Relaxed structures: P4mm BaTiO3(100) on F-43m ScNiSb(100)

5 cells of BaTiO3(100) on 4 of ScNiSb(100), with [012] along [01-1]; the film is strained by −3.5% and −5.0% in the plane and +8.8% along its normal. The learned potential PET-MAD placed the film on the substrate, for up to three pairs of terminations. DFT then relaxed up to 6 Å on each side of the interface, with the rest of the substrate held and the rest of the film rigid, and the same atoms of each slab alone.

The interface (25 Ba, 32 Ni, 75 O, 32 Sb, 32 Sc and 25 Ti atoms), relaxed in r2SCAN+rVV10:
221
Lattice="0 8.5783 0 -8.5783 0 0 0 0 57.6" pbc="T T F"
Ni -4.287 2.142 6.584
Ni -8.576 6.431 6.584
Sb -0.002 0.063 7.699
Sb -0.002 4.222 7.704
Sb -4.291 4.352 7.699
Sb -4.291 8.511 7.704
Sc -6.446 2.144 7.829
Sc -2.136 2.144 7.829
Sc -6.425 6.433 7.829
Sc -2.156 6.433 7.829
Ni -6.432 4.287 9.314
Ni -2.144 4.288 9.315
Ni -6.433 8.577 9.315
Ni -2.143 8.576 9.314
Sc -4.289 0.002 10.784
Sb -6.439 2.143 10.816
Sb -2.142 2.142 10.816
Sc -4.288 4.286 10.784
Sc 0 4.291 10.784
Sb -6.431 6.431 10.816
Sb -2.15 6.433 10.816
Sc -8.577 8.575 10.784
Ni -4.289 2.145 12.301
Ni 0 2.145 12.301
Ni -4.289 6.434 12.301
Ni 0 6.434 12.301
Sb -4.289 0 13.817
Sb 0 0 13.817
Sc -6.434 2.145 13.817
Sc -2.145 2.145 13.817
Sb -4.289 4.289 13.817
Sb 0 4.289 13.817
Sc -6.434 6.434 13.817
Sc -2.145 6.434 13.817
Ni -6.434 0 15.334
Ni -2.145 0 15.334
Ni -6.434 4.289 15.334
Ni -2.145 4.289 15.334
Sc -4.289 0 16.85
Sc 0 0 16.85
Sb -6.434 2.145 16.85
Sb -2.145 2.145 16.85
Sc -4.289 4.289 16.85
Sc 0 4.289 16.85
Sb -6.434 6.434 16.85
Sb -2.145 6.434 16.85
Ni -4.289 2.145 18.367
Ni 0 2.145 18.367
Ni -4.289 6.434 18.367
Ni 0 6.434 18.367
Sb -4.289 0 19.883
Sb 0 0 19.883
Sc -6.434 2.145 19.883
Sc -2.145 2.145 19.883
Sb -4.289 4.289 19.883
Sb 0 4.289 19.883
Sc -6.434 6.434 19.883
Sc -2.145 6.434 19.883
Ni -6.434 0 21.4
Ni -2.145 0 21.4
Ni -6.434 4.289 21.4
Ni -2.145 4.289 21.4
Sc -4.289 0 22.916
Sc 0 0 22.916
Sb -6.434 2.145 22.916
Sb -2.145 2.145 22.916
Sc -4.289 4.289 22.916
Sc 0 4.289 22.916
Sb -6.434 6.434 22.916
Sb -2.145 6.434 22.916
Ni -4.289 2.145 24.433
Ni 0 2.145 24.433
Ni -4.289 6.434 24.433
Ni 0 6.434 24.433
Sc -6.449 2.143 25.911
Sc -2.138 2.16 25.895
Sc -6.42 6.437 25.911
Sc -2.152 6.421 25.895
Sb -4.29 0.019 25.971
Sb -4.29 4.27 26.005
Sb 0 4.31 26.005
Sb -0.001 8.561 25.97
Ni -2.145 0.002 27.407
Ni -6.435 0.002 27.483
Ni -6.434 4.291 27.456
Ni -2.146 4.291 27.527
Sb -2.024 2.082 28.812
Sb -2.268 6.501 28.812
Sb -6.635 2.201 28.851
Sb -6.236 6.381 28.851
Sc -4.386 0.317 29.19
Sc -8.485 8.267 29.187
Sc -4.233 3.961 29.335
Sc -0.059 4.623 29.336
Ni -0.111 2.013 30.399
Ni -4.182 6.572 30.399
O -4.734 0.695 31.213
O -8.14 7.893 31.211
O -3.969 3.496 31.347
O -0.324 5.089 31.348
O -2.149 0.004 31.746
Ti -2.965 1.736 31.781
Ti -1.335 6.861 31.782
Ti -6.439 0.009 31.874
O -1.277 2.584 31.903
O -3.018 6 31.905
O -7.337 1.754 31.975
O -5.536 6.832 31.974
O -6.436 4.291 32.101
Ti -8.091 3.514 32.174
Ti -4.786 5.079 32.176
O -3.188 1.766 33.585
O -1.109 6.826 33.586
O -6.438 0.005 33.696
Ba -0.478 0.861 34.019
O -8.223 3.513 34.01
O -4.655 5.079 34.011
Ba -3.821 7.732 34.017
Ba -2.149 4.297 34.106
Ba -7.251 6.053 34.15
Ba -5.627 2.539 34.151
O -2.149 0.008 36.038
O -4.723 0.855 36.083
O -7.304 1.714 36.095
O -1.312 2.566 36.086
O -3.855 3.422 36.121
O -6.439 4.297 36.133
O -0.444 5.171 36.121
O -2.987 6.029 36.086
O -5.573 6.88 36.095
O -8.155 7.739 36.083
Ti -8.162 3.44 36.318
Ti -4.714 5.151 36.317
Ti -6.438 0.006 36.356
Ti -3.011 1.718 36.364
Ti -1.287 6.873 36.363
O -6.44 0.01 38.156
O -3.009 1.726 38.156
O -8.156 3.441 38.156
O -4.725 5.157 38.156
O -1.293 6.872 38.156
Ba -0.431 0.86 38.42
Ba -5.578 2.575 38.42
Ba -2.147 4.291 38.42
Ba -7.294 6.007 38.42
Ba -3.862 7.722 38.42
O -2.148 0.03 40.419
O -4.73 0.887 40.421
O -7.295 1.746 40.419
O -1.298 2.602 40.421
O -3.864 3.461 40.419
O -6.446 4.318 40.421
O -0.432 5.177 40.419
O -3.014 6.034 40.421
O -5.579 6.893 40.419
O -8.161 7.749 40.421
Ti -3.002 1.699 40.672
Ti -8.149 3.415 40.672
Ti -4.718 5.131 40.672
Ti -1.286 6.846 40.672
Ti -6.434 8.562 40.672
O -6.44 0.01 42.483
O -3.009 1.726 42.483
O -8.156 3.441 42.483
O -4.725 5.157 42.483
O -1.293 6.872 42.483
Ba -0.431 0.86 42.748
Ba -5.578 2.575 42.748
Ba -2.147 4.291 42.748
Ba -7.294 6.007 42.748
Ba -3.862 7.722 42.748
O -2.148 0.03 44.747
O -4.73 0.887 44.748
O -7.295 1.746 44.747
O -1.298 2.602 44.748
O -3.864 3.461 44.747
O -6.446 4.318 44.748
O -0.432 5.177 44.747
O -3.014 6.034 44.748
O -5.579 6.893 44.747
O -8.161 7.749 44.748
Ti -3.002 1.699 44.999
Ti -8.149 3.415 44.999
Ti -4.718 5.131 44.999
Ti -1.286 6.846 44.999
Ti -6.434 8.562 44.999
O -6.439 0.002 46.862
Ba -0.432 0.856 46.924
O -3.007 1.718 46.862
Ba -5.579 2.572 46.924
O -8.154 3.433 46.862
Ba -2.148 4.288 46.924
O -4.723 5.149 46.862
Ba -7.295 6.003 46.924
O -1.292 6.865 46.862
Ba -3.864 7.719 46.924
O -2.15 0.001 49
O -4.724 0.858 49.001
O -7.297 1.716 49
O -1.292 2.574 49.001
O -3.866 3.432 49
O -6.439 4.289 49.001
O -0.435 5.148 49
O -3.008 6.005 49.001
O -5.582 6.864 49
O -8.155 7.721 49.001
Ti -6.44 0 49.089
Ti -3.009 1.716 49.089
Ti -8.156 3.432 49.089
Ti -4.724 5.147 49.089
Ti -1.293 6.863 49.089
O -6.44 0 50.983
Ba -0.433 0.86 51.014
O -3.009 1.716 50.983
Ba -5.58 2.576 51.014
O -8.156 3.431 50.983
Ba -2.149 4.291 51.014
O -4.725 5.147 50.983
Ba -7.296 6.007 51.014
O -1.293 6.863 50.983
Ba -3.864 7.723 51.014

The strained slab of P4mm BaTiO3(100) alone (25 Ba, 75 O and 25 Ti atoms), relaxed in r2SCAN+rVV10:
125
Lattice="0 8.5783 0 -8.5783 0 0 0 0 33.6" pbc="T T F"
O -2.151 0.008 7.244
O -4.724 0.866 7.244
O -7.297 1.724 7.244
O -1.293 2.582 7.244
O -3.866 3.44 7.244
O -6.439 4.297 7.244
O -0.435 5.155 7.244
O -3.008 6.013 7.244
O -5.582 6.871 7.244
O -8.155 7.728 7.244
Ti -6.441 0.011 7.449
Ti -3.009 1.727 7.449
Ti -8.156 3.443 7.449
Ti -4.725 5.158 7.449
Ti -1.294 6.874 7.449
O -6.44 0.01 9.28
O -3.009 1.726 9.28
O -8.156 3.442 9.28
O -4.724 5.157 9.28
O -1.293 6.873 9.28
Ba -0.435 0.868 9.436
Ba -5.582 2.584 9.436
Ba -2.151 4.3 9.436
Ba -7.298 6.015 9.436
Ba -3.867 7.731 9.436
O -2.151 0.011 11.468
O -4.725 0.869 11.468
O -7.298 1.727 11.468
O -1.294 2.585 11.468
O -3.867 3.442 11.468
O -6.441 4.301 11.468
O -0.435 5.158 11.468
O -3.009 6.016 11.468
O -5.582 6.874 11.468
O -8.156 7.732 11.468
Ti -6.44 0.01 11.644
Ti -3.009 1.725 11.644
Ti -8.156 3.441 11.644
Ti -4.724 5.157 11.644
Ti -1.293 6.872 11.644
O -6.442 0.013 13.483
O -3.011 1.729 13.483
O -8.158 3.445 13.483
O -4.727 5.16 13.483
O -1.295 6.876 13.483
Ba -0.433 0.863 13.748
Ba -5.58 2.579 13.748
Ba -2.149 4.295 13.748
Ba -7.296 6.01 13.748
Ba -3.864 7.726 13.748
O -2.15 0.034 15.746
O -4.732 0.89 15.748
O -7.297 1.75 15.746
O -1.3 2.606 15.748
O -3.866 3.465 15.746
O -6.447 4.322 15.748
O -0.434 5.181 15.746
O -3.016 6.037 15.748
O -5.581 6.896 15.746
O -8.163 7.753 15.748
Ti -3.004 1.703 15.999
Ti -8.151 3.419 15.999
Ti -4.72 5.134 15.999
Ti -1.288 6.85 15.999
Ti -6.435 8.566 15.999
O -6.442 0.013 17.81
O -3.011 1.729 17.81
O -8.158 3.445 17.81
O -4.727 5.16 17.81
O -1.295 6.876 17.81
Ba -0.433 0.863 18.075
Ba -5.58 2.579 18.075
Ba -2.149 4.295 18.075
Ba -7.296 6.01 18.075
Ba -3.864 7.726 18.075
O -2.15 0.034 20.074
O -4.732 0.89 20.075
O -7.297 1.75 20.074
O -1.3 2.606 20.075
O -3.866 3.465 20.074
O -6.447 4.322 20.075
O -0.434 5.181 20.074
O -3.016 6.037 20.075
O -5.581 6.896 20.074
O -8.163 7.753 20.075
Ti -3.004 1.703 20.326
Ti -8.151 3.419 20.326
Ti -4.72 5.134 20.326
Ti -1.288 6.85 20.326
Ti -6.435 8.566 20.326
O -6.44 0.006 22.19
O -3.009 1.721 22.19
O -8.156 3.437 22.19
O -4.725 5.153 22.19
O -1.294 6.868 22.19
Ba -0.434 0.86 22.251
Ba -5.581 2.576 22.251
Ba -2.15 4.291 22.251
Ba -7.297 6.007 22.251
Ba -3.865 7.723 22.251
O -2.152 0.005 24.328
O -4.726 0.862 24.328
O -7.299 1.72 24.328
O -1.294 2.577 24.328
O -3.868 3.436 24.328
O -6.441 4.293 24.328
O -0.436 5.152 24.328
O -3.01 6.009 24.328
O -5.583 6.867 24.328
O -8.157 7.724 24.328
Ti -6.442 0.004 24.416
Ti -3.011 1.72 24.416
Ti -8.158 3.435 24.416
Ti -4.726 5.151 24.416
Ti -1.295 6.867 24.416
O -6.442 0.004 26.31
Ba -0.435 0.864 26.341
O -3.011 1.719 26.31
Ba -5.582 2.579 26.341
O -8.158 3.435 26.31
Ba -2.151 4.295 26.341
O -4.727 5.151 26.31
Ba -7.298 6.011 26.341
O -1.295 6.866 26.31
Ba -3.866 7.726 26.341

The interface (25 Ba, 32 Ni, 75 O, 32 Sb, 32 Sc and 25 Ti atoms), relaxed in r2SCAN+rVV10:
221
Lattice="0 8.5783 0 -8.5783 0 0 0 0 60.48" pbc="T T F"
Ni -4.287 2.142 7.693
Ni -8.576 6.431 7.693
Sb -0.002 0.063 8.808
Sb -0.002 4.222 8.813
Sb -4.291 4.352 8.808
Sb -4.291 8.511 8.813
Sc -6.446 2.144 8.938
Sc -2.136 2.144 8.938
Sc -6.425 6.433 8.938
Sc -2.156 6.433 8.938
Ni -6.432 4.287 10.423
Ni -2.144 4.288 10.424
Ni -6.433 8.577 10.424
Ni -2.143 8.576 10.423
Sc -4.289 0.002 11.893
Sb -6.439 2.143 11.924
Sb -2.142 2.142 11.924
Sc -4.288 4.286 11.892
Sc 0 4.291 11.893
Sb -6.431 6.431 11.924
Sb -2.15 6.433 11.924
Sc -8.577 8.575 11.892
Ni -4.289 2.145 13.41
Ni 0 2.145 13.41
Ni -4.289 6.434 13.41
Ni 0 6.434 13.41
Sb -4.289 0 14.926
Sb 0 0 14.926
Sc -6.434 2.145 14.926
Sc -2.145 2.145 14.926
Sb -4.289 4.289 14.926
Sb 0 4.289 14.926
Sc -6.434 6.434 14.926
Sc -2.145 6.434 14.926
Ni -6.434 0 16.443
Ni -2.145 0 16.443
Ni -6.434 4.289 16.443
Ni -2.145 4.289 16.443
Sc -4.289 0 17.959
Sc 0 0 17.959
Sb -6.434 2.145 17.959
Sb -2.145 2.145 17.959
Sc -4.289 4.289 17.959
Sc 0 4.289 17.959
Sb -6.434 6.434 17.959
Sb -2.145 6.434 17.959
Ni -4.289 2.145 19.476
Ni 0 2.145 19.476
Ni -4.289 6.434 19.476
Ni 0 6.434 19.476
Sb -4.289 0 20.992
Sb 0 0 20.992
Sc -6.434 2.145 20.992
Sc -2.145 2.145 20.992
Sb -4.289 4.289 20.992
Sb 0 4.289 20.992
Sc -6.434 6.434 20.992
Sc -2.145 6.434 20.992
Ni -6.434 0 22.508
Ni -2.145 0 22.508
Ni -6.434 4.289 22.508
Ni -2.145 4.289 22.508
Sc -4.289 0 24.025
Sc 0 0 24.025
Sb -6.434 2.145 24.025
Sb -2.145 2.145 24.025
Sc -4.289 4.289 24.025
Sc 0 4.289 24.025
Sb -6.434 6.434 24.025
Sb -2.145 6.434 24.025
Ni -4.289 2.145 25.541
Ni 0 2.145 25.541
Ni -4.289 6.434 25.541
Ni 0 6.434 25.541
Sc -2.134 2.145 27.02
Sb -4.295 4.288 27.029
Sc -2.139 6.434 27.011
Sb -4.295 8.575 27.023
Sc -6.445 2.14 27.077
Sb -8.574 4.293 27.096
Sc -6.441 6.426 27.087
Sb -8.57 8.571 27.083
Ni -2.166 4.29 28.515
Ni -2.174 8.577 28.516
Ni -6.409 4.299 28.581
Ni -6.399 8.551 28.579
Sb -2.175 2.159 29.965
Sc -4.3 4.224 30.041
Sb -2.126 6.42 29.962
Sc -4.275 8.575 30.012
Sb -6.489 2.122 30.082
Sb -6.319 6.436 30.179
Sc -0.081 8.508 30.356
Sc -8.535 4.425 30.458
Ni -0.133 2.208 31.363
Ni -4.053 6.185 31.515
O -0.511 0.302 32.185
O -0.025 4.056 32.378
O -3.477 5.711 33.181
Ba -0.652 6.61 33.614
Ba -2.462 3.262 33.674
Ba -7.417 1.427 33.846
Ba -5.925 4.87 33.772
O -4.94 2.343 33.921
O -6.652 7.463 33.945
Ba -4.199 8.341 33.866
O -0.707 2.315 35.575
O -1.533 4.886 35.582
O -2.357 7.512 35.565
O -3.196 1.456 35.75
O -6.755 3.204 35.793
O -4.08 4.098 35.794
O -7.608 5.686 35.754
O -4.916 6.603 35.801
O -8.441 8.356 35.767
O -5.808 0.604 35.882
Ti -4.949 2.341 35.854
Ti -6.704 7.452 35.852
Ti -3.235 5.767 36.005
Ti -1.529 0.615 36.089
Ti -8.444 4.019 36.091
O -4.95 2.355 37.816
O -3.176 5.79 37.802
O -6.708 7.431 37.822
O -1.539 0.615 37.872
O -8.47 4.013 37.872
Ba -5.817 4.901 38.035
Ba -4.184 8.345 38.046
Ba -7.461 1.434 38.054
Ba -2.466 3.172 38.087
Ba -0.628 6.633 38.083
O -5.843 0.614 40.059
O -3.271 1.464 40.057
O -0.697 2.33 40.059
O -6.703 3.179 40.057
O -4.128 4.045 40.059
O -1.556 4.895 40.057
O -7.559 5.761 40.059
O -4.987 6.611 40.057
O -2.412 7.477 40.059
O -8.418 8.326 40.057
Ti -1.509 0.602 40.31
Ti -4.941 2.318 40.31
Ti -8.372 4.033 40.31
Ti -3.225 5.749 40.31
Ti -6.656 7.465 40.31
O -1.535 0.609 42.121
O -4.967 2.325 42.121
O -8.398 4.04 42.121
O -3.251 5.756 42.121
O -6.682 7.471 42.121
Ba -7.532 1.462 42.386
Ba -2.385 3.178 42.386
Ba -5.816 4.894 42.386
Ba -0.669 6.609 42.386
Ba -4.101 8.325 42.386
O -5.843 0.614 44.386
O -3.271 1.464 44.385
O -0.697 2.33 44.386
O -6.703 3.179 44.385
O -4.128 4.045 44.386
O -1.556 4.895 44.385
O -7.559 5.761 44.386
O -4.987 6.611 44.385
O -2.412 7.477 44.386
O -8.418 8.326 44.385
Ti -1.509 0.602 44.637
Ti -4.941 2.318 44.637
Ti -8.372 4.033 44.637
Ti -3.225 5.749 44.637
Ti -6.656 7.465 44.637
O -1.535 0.609 46.449
O -4.967 2.325 46.449
O -8.398 4.04 46.449
O -3.251 5.756 46.449
O -6.682 7.471 46.449
Ba -7.532 1.462 46.713
Ba -2.385 3.178 46.713
Ba -5.816 4.894 46.713
Ba -0.669 6.609 46.713
Ba -4.101 8.325 46.713
O -5.818 0.606 48.675
O -3.246 1.464 48.674
O -0.671 2.322 48.675
O -6.678 3.18 48.674
O -4.103 4.038 48.675
O -1.531 4.895 48.674
O -7.534 5.753 48.675
O -4.962 6.611 48.674
O -2.387 7.469 48.675
O -8.393 8.326 48.674
Ti -1.533 0.607 48.797
Ti -4.964 2.322 48.797
Ti -8.396 4.038 48.797
Ti -3.249 5.754 48.797
Ti -6.68 7.47 48.797
O -1.534 0.605 50.754
Ba -7.534 1.466 50.813
O -4.966 2.321 50.754
Ba -2.387 3.182 50.813
O -8.397 4.037 50.754
Ba -5.818 4.898 50.813
O -3.25 5.752 50.754
Ba -0.671 6.613 50.813
O -6.681 7.468 50.754
Ba -4.102 8.329 50.813
Ti -1.486 0.627 52.708
Ti -4.917 2.343 52.708
Ti -8.349 4.059 52.708
Ti -3.202 5.774 52.708
Ti -6.633 7.49 52.708
O -5.865 0.587 52.822
O -3.292 1.445 52.82
O -0.718 2.302 52.822
O -6.723 3.161 52.82
O -4.149 4.018 52.822
O -1.577 4.877 52.82
O -7.581 5.734 52.822
O -5.008 6.592 52.82
O -2.434 7.449 52.822
O -8.439 8.308 52.82

The strained slab of P4mm BaTiO3(100) alone (25 Ba, 75 O and 25 Ti atoms), relaxed in r2SCAN+rVV10:
125
Lattice="0 8.5783 0 -8.5783 0 0 0 0 32" pbc="T T F"
O -1.535 0.597 6.482
Ba -7.54 1.455 6.507
O -4.967 2.313 6.482
Ba -2.393 3.171 6.507
O -8.398 4.029 6.482
Ba -5.824 4.886 6.507
O -3.251 5.744 6.482
Ba -0.678 6.602 6.507
O -6.682 7.46 6.482
Ba -4.109 8.318 6.507
O -5.825 0.598 8.48
O -3.251 1.455 8.48
O -0.678 2.313 8.48
O -6.683 3.171 8.48
O -4.109 4.029 8.48
O -1.536 4.886 8.48
O -7.541 5.745 8.48
O -4.967 6.602 8.48
O -2.394 7.46 8.48
O -8.398 8.318 8.48
Ti -1.535 0.597 8.579
Ti -4.966 2.313 8.579
Ti -8.398 4.029 8.579
Ti -3.251 5.744 8.579
Ti -6.682 7.46 8.579
O -1.536 0.598 10.497
O -4.967 2.313 10.497
O -8.398 4.029 10.497
O -3.251 5.745 10.497
O -6.683 7.46 10.497
Ba -7.539 1.455 10.675
Ba -2.392 3.17 10.675
Ba -5.824 4.886 10.675
Ba -0.677 6.602 10.675
Ba -4.108 8.317 10.675
O -5.84 0.603 12.683
O -3.268 1.453 12.681
O -0.694 2.319 12.683
O -6.7 3.168 12.681
O -4.125 4.035 12.683
O -1.553 4.884 12.681
O -7.556 5.75 12.683
O -4.984 6.6 12.681
O -2.409 7.466 12.683
O -8.415 8.315 12.681
Ti -1.506 0.591 12.934
Ti -4.938 2.307 12.934
Ti -8.369 4.022 12.934
Ti -3.222 5.738 12.934
Ti -6.653 7.454 12.934
O -1.532 0.598 14.745
O -4.964 2.314 14.745
O -8.395 4.029 14.745
O -3.248 5.745 14.745
O -6.679 7.461 14.745
Ba -7.529 1.451 15.01
Ba -2.382 3.167 15.01
Ba -5.813 4.883 15.01
Ba -0.666 6.598 15.01
Ba -4.098 8.314 15.01
O -5.84 0.603 17.01
O -3.268 1.453 17.009
O -0.694 2.319 17.01
O -6.7 3.168 17.009
O -4.125 4.035 17.01
O -1.553 4.884 17.009
O -7.556 5.75 17.01
O -4.984 6.6 17.009
O -2.409 7.466 17.01
O -8.415 8.315 17.009
Ti -1.506 0.591 17.261
Ti -4.938 2.307 17.261
Ti -8.369 4.022 17.261
Ti -3.222 5.738 17.261
Ti -6.653 7.454 17.261
O -1.532 0.598 19.073
O -4.964 2.314 19.073
O -8.395 4.029 19.073
O -3.248 5.745 19.073
O -6.679 7.461 19.073
Ba -7.529 1.451 19.337
Ba -2.382 3.167 19.337
Ba -5.813 4.883 19.337
Ba -0.666 6.598 19.337
Ba -4.098 8.314 19.337
O -5.815 0.595 21.299
O -3.243 1.453 21.298
O -0.668 2.311 21.299
O -6.675 3.169 21.298
O -4.1 4.027 21.299
O -1.528 4.884 21.298
O -7.531 5.742 21.299
O -4.959 6.6 21.298
O -2.384 7.458 21.299
O -8.39 8.316 21.298
Ti -1.53 0.596 21.421
Ti -4.961 2.312 21.421
Ti -8.392 4.027 21.421
Ti -3.245 5.743 21.421
Ti -6.677 7.459 21.421
O -1.531 0.594 23.378
Ba -7.53 1.456 23.437
O -4.963 2.31 23.378
Ba -2.384 3.171 23.437
O -8.394 4.026 23.378
Ba -5.815 4.887 23.437
O -3.247 5.741 23.378
Ba -0.668 6.602 23.437
O -6.678 7.457 23.378
Ba -4.099 8.318 23.437
Ti -1.483 0.616 25.332
Ti -4.914 2.332 25.332
Ti -8.346 4.048 25.332
Ti -3.199 5.763 25.332
Ti -6.63 7.479 25.332
O -5.862 0.576 25.446
O -3.289 1.434 25.444
O -0.715 2.291 25.446
O -6.72 3.15 25.444
O -4.146 4.007 25.446
O -1.573 4.866 25.444
O -7.578 5.723 25.446
O -5.005 6.581 25.444
O -2.431 7.438 25.446
O -8.436 8.297 25.444
